Relaxed crystal structures

TlCuCdS2 (I-4m2), relaxed in r2SCAN:
{"group": "I-4m2", "cell": {"a": 4.05, "c": 13.633}, "sites": [["Tl", "2a", 0, 0, 0], ["Cu", "2c", 0, 0.5, 0.25], ["Cd", "2d", 0, 0.5, 0.75], ["S", "4e", 0, 0, 0.3611]]}

TlCuCdTe2 (Pnma), relaxed in r2SCAN:
{"group": "Pnma", "cell": {"a": 10.557, "b": 4.502, "c": 11.905}, "sites": [["Tl", "4c", 0.2826, 0.25, 0.3189], ["Cd", "4c", 0.0517, 0.25, 0.619], ["Cu", "4c", 0.0609, 0.25, 0.0399], ["Te", "4c", 0.4546, 0.25, 0.6598], ["Te", "4c", 0.3222, 0.25, 0.0243]]}

Cu6Cd3Sb4Se12 (R3), relaxed in r2SCAN:
{"group": "R3", "cell": {"a": 14.674, "c": 10.046}, "sites": [["Cu", "9b", 0.221, 0.9268, 0.2394], ["Cu", "9b", 0.9145, 0.689, 0.25], ["Cd", "9b", 0.456, 0.8489, 0.2563], ["Sb", "3a", 0, 0, 0.2216], ["Sb", "9b", 0.6267, 0.4568, 0.2692], ["Se", "9b", 0.2392, 0.9206, 0.0026], ["Se", "9b", 0.4683, 0.8481, 0.994], ["Se", "9b", 0.9352, 0.7017, 0.009], ["Se", "9b", 0.6024, 0.4716, 0.0094]]}

Rb4CuCdSnSb (Pmma), relaxed in r2SCAN:
{"group": "Pmma", "cell": {"a": 6.641, "b": 11.267, "c": 8.377}, "sites": [["Cu", "2a", 0, 0, 0], ["Sb", "2e", 0.25, 0, 0.2264], ["Cd", "2d", 0, 0.5, 0.5], ["Sn", "2f", 0.25, 0.5, 0.7614], ["Rb", "4k", 0.25, 0.1613, 0.662], ["Rb", "4k", 0.25, 0.3255, 0.1468]]}

Rb4CuCdSnAs (Pmma), relaxed in r2SCAN:
{"group": "Pmma", "cell": {"a": 6.427, "b": 11.063, "c": 8.301}, "sites": [["Cu", "2a", 0, 0, 0], ["As", "2e", 0.25, 0, 0.2069], ["Cd", "2d", 0, 0.5, 0.5], ["Sn", "2f", 0.25, 0.5, 0.7674], ["Rb", "4k", 0.25, 0.1581, 0.6654], ["Rb", "4k", 0.25, 0.318, 0.146]]}

Rb2K2CuCdSnAs (Pmma), relaxed in r2SCAN:
{"group": "Pmma", "cell": {"a": 6.298, "b": 10.857, "c": 8.287}, "sites": [["Cu", "2a", 0, 0, 0], ["As", "2e", 0.25, 0, 0.2124], ["Cd", "2d", 0, 0.5, 0.5], ["Sn", "2f", 0.25, 0.5, 0.7689], ["K", "4k", 0.25, 0.158, 0.6684], ["Rb", "4k", 0.25, 0.3173, 0.1455]]}

Cs4CuCdSnAs (Pmma), relaxed in r2SCAN:
{"group": "Pmma", "cell": {"a": 6.736, "b": 11.745, "c": 8.335}, "sites": [["Cu", "2a", 0, 0, 0], ["As", "2e", 0.25, 0, 0.1956], ["Cd", "2d", 0, 0.5, 0.5], ["Sn", "2f", 0.25, 0.5, 0.7586], ["Cs", "4k", 0.25, 0.158, 0.6715], ["Cs", "4k", 0.25, 0.32, 0.1509]]}

Cs4CuCdSnAs (P21/m), relaxed in r2SCAN:
{"group": "P2_1/m", "cell": {"a": 8.429, "b": 6.737, "c": 11.807, "beta": 98.96}, "sites": [["Cu", "2a", 0, 0, 0], ["As", "2e", 0.1914, 0.25, -0.003], ["Cd", "2d", 0.5, 0, 0.5], ["Sn", "2e", 0.7495, 0.25, 0.4762], ["Cs", "2e", 0.6445, 0.25, 0.1277], ["Cs", "2e", 0.696, 0.25, 0.8156], ["Cs", "2e", 0.1267, 0.25, 0.3087], ["Cs", "2e", 0.1678, 0.25, 0.6732]]}

Cs2K2CuCdSnAs (Pmma), relaxed in r2SCAN:
{"group": "Pmma", "cell": {"a": 6.394, "b": 11.203, "c": 8.249}, "sites": [["Cu", "2a", 0, 0, 0], ["As", "2e", 0.25, 0, 0.206], ["Cd", "2d", 0, 0.5, 0.5], ["Sn", "2f", 0.25, 0.5, 0.7742], ["Cs", "4k", 0.25, 0.1608, 0.6574], ["K", "4k", 0.25, 0.3191, 0.1435]]}

Rb10Cu2Cd3Sn3Sb2 (Cmcm), relaxed in r2SCAN:
{"group": "Cmcm", "cell": {"a": 56.53, "b": 8.447, "c": 6.657}, "sites": [["Cd", "4a", 0, 0, 0], ["Sn", "4c", 0, 0.2602, 0.25], ["Cd", "8e", 0.1024, 0.5, 0], ["Sn", "8g", 0.1021, 0.76, 0.25], ["Cu", "8e", 0.2018, 0, 0], ["Sb", "8g", 0.2017, 0.2246, 0.25], ["Rb", "8g", 0.0348, 0.6483, 0.25], ["Rb", "8g", 0.0674, 0.1488, 0.25], ["Rb", "8g", 0.1369, 0.1454, 0.25], ["Rb", "8g", 0.1696, 0.6629, 0.25], ["Rb", "8g", 0.2337, 0.6563, 0.25]]}

Rb10Cu2Cd3Sn3Sb2 (Cmcm), relaxed in r2SCAN:
{"group": "Cmcm", "cell": {"a": 11.295, "b": 42.057, "c": 6.681}, "sites": [["Cd", "4a", 0, 0, 0], ["Cu", "8f", 0, 0.2008, -0.0031], ["Cd", "8f", 0, 0.3969, -0.0003], ["Sn", "4c", 0, 0.0529, 0.25], ["Sn", "4c", 0, 0.4493, 0.25], ["Sn", "4c", 0, 0.6556, 0.25], ["Sb", "4c", 0, 0.2447, 0.25], ["Sb", "4c", 0, 0.8438, 0.25], ["Rb", "8g", 0.1628, 0.1373, 0.25], ["Rb", "8g", 0.1722, 0.3248, 0.25], ["Rb", "8g", 0.1713, 0.53, 0.25], ["Rb", "8g", 0.1627, 0.7358, 0.25], ["Rb", "8g", 0.169, 0.925, 0.25]]}

Rb10Cu2Cd3Sn3Sb2 (Cmcm), relaxed in r2SCAN:
{"group": "Cmcm", "cell": {"a": 11.299, "b": 8.628, "c": 32.346}, "sites": [["Cd", "4a", 0, 0, 0], ["Sn", "8f", 0, 0.2383, 0.0571], ["Cu", "8f", 0, 0.0055, 0.1047], ["Sb", "8f", 0, 0.7553, 0.1489], ["Cd", "8f", 0, 0.0277, 0.1933], ["Sn", "4c", 0, 0.266, 0.25], ["Rb", "16h", 0.1653, 0.6565, 0.0488], ["Rb", "16h", 0.1777, 0.3784, 0.1474], ["Rb", "8g", 0.165, 0.6666, 0.25]]}
